Relaxed crystal structures

HfNBr (Pmmn), relaxed in PBE:
{"group": "Pmmn", "origin": 2, "cell": {"a": 3.583, "b": 4.142, "c": 9.811}, "sites": [["Hf", "2a", 0.25, 0.25, 0.0878], ["N", "2b", 0.25, 0.75, 0.0314], ["Br", "2b", 0.25, 0.75, 0.6988]]}

TiNBr (Pmmn), relaxed in PBE:
{"group": "Pmmn", "origin": 2, "cell": {"a": 3.376, "b": 3.952, "c": 9.504}, "sites": [["Ti", "2a", 0.25, 0.25, 0.0785], ["N", "2b", 0.25, 0.75, 0.0362], ["Br", "2b", 0.25, 0.75, 0.7108]]}

LuSBr (Pmmn), relaxed in PBE:
{"group": "Pmmn", "origin": 2, "cell": {"a": 3.96, "b": 5.284, "c": 9.415}, "sites": [["Lu", "2a", 0.25, 0.25, 0.1182], ["S", "2b", 0.25, 0.75, 0.0754], ["Br", "2b", 0.25, 0.75, 0.675]]}

ScSBr (Pmmn), relaxed in PBE:
{"group": "Pmmn", "origin": 2, "cell": {"a": 3.775, "b": 5.109, "c": 9.287}, "sites": [["Sc", "2a", 0.25, 0.25, 0.1121], ["S", "2b", 0.25, 0.75, 0.0771], ["Br", "2b", 0.25, 0.75, 0.684]]}

ScSeBr (Pmmn), relaxed in PBE:
{"group": "Pmmn", "origin": 2, "cell": {"a": 3.842, "b": 5.392, "c": 9.144}, "sites": [["Sc", "2a", 0.25, 0.25, 0.1167], ["Se", "2b", 0.25, 0.75, 0.0919], ["Br", "2b", 0.25, 0.75, 0.6795]]}

ScSeCl (Pmmn), relaxed in PBE:
{"group": "Pmmn", "origin": 2, "cell": {"a": 3.766, "b": 5.393, "c": 8.501}, "sites": [["Sc", "2a", 0.25, 0.25, 0.1267], ["Se", "2b", 0.25, 0.75, 0.1028], ["Cl", "2b", 0.25, 0.75, 0.6764]]}

ZrNCl (Pmmn), relaxed in PBE:
{"group": "Pmmn", "origin": 2, "cell": {"a": 3.548, "b": 4.15, "c": 9.223}, "sites": [["Zr", "2a", 0.25, 0.25, 0.0969], ["N", "2b", 0.25, 0.75, 0.0342], ["Cl", "2b", 0.25, 0.75, 0.693]]}

ZrOS (Pmmn), relaxed in PBE:
{"group": "Pmmn", "origin": 2, "cell": {"a": 3.555, "b": 3.934, "c": 9.181}, "sites": [["Zr", "2a", 0.25, 0.25, 0.1277], ["O", "2b", 0.25, 0.75, 0.0434], ["S", "2b", 0.25, 0.75, 0.6922]]}

TiOS (Pmmn), relaxed in PBE:
{"group": "Pmmn", "origin": 2, "cell": {"a": 3.253, "b": 3.758, "c": 8.73}, "sites": [["Ti", "2a", 0.25, 0.25, 0.1199], ["O", "2b", 0.25, 0.75, 0.0482], ["S", "2b", 0.25, 0.75, 0.6942]]}

NbON (Pmmn), relaxed in PBE:
{"group": "Pmmn", "origin": 2, "cell": {"a": 3.159, "b": 3.921, "c": 6.829}, "sites": [["Nb", "2a", 0.25, 0.25, 0.1571], ["N", "2b", 0.25, 0.75, 0.0767], ["O", "2b", 0.25, 0.75, 0.679]]}

ZrNI (Pmmn), relaxed in PBE:
{"group": "Pmmn", "origin": 2, "cell": {"a": 3.76, "b": 4.138, "c": 10.581}, "sites": [["Zr", "2a", 0.25, 0.25, 0.0802], ["N", "2b", 0.25, 0.75, 0.0224], ["I", "2b", 0.25, 0.75, 0.7008]]}

TiOSe (Pmmn), relaxed in PBE:
{"group": "Pmmn", "origin": 2, "cell": {"a": 3.294, "b": 3.799, "c": 9.135}, "sites": [["Ti", "2a", 0.25, 0.25, 0.1093], ["O", "2b", 0.25, 0.75, 0.0426], ["Se", "2b", 0.25, 0.75, 0.6923]]}

ZrTiN2Cl2 (Pmm2), relaxed in PBE:
{"group": "Pmm2", "cell": {"a": 3.417, "b": 4.053, "c": 9.062}, "sites": [["Ti", "1a", 0, 0, 0.082], ["Zr", "1d", 0.5, 0.5, 0.8968], ["N", "1b", 0, 0.5, 0.0367], ["N", "1c", 0.5, 0, 0.9623], ["Cl", "1c", 0.5, 0, 0.2836], ["Cl", "1b", 0, 0.5, 0.6802]]}
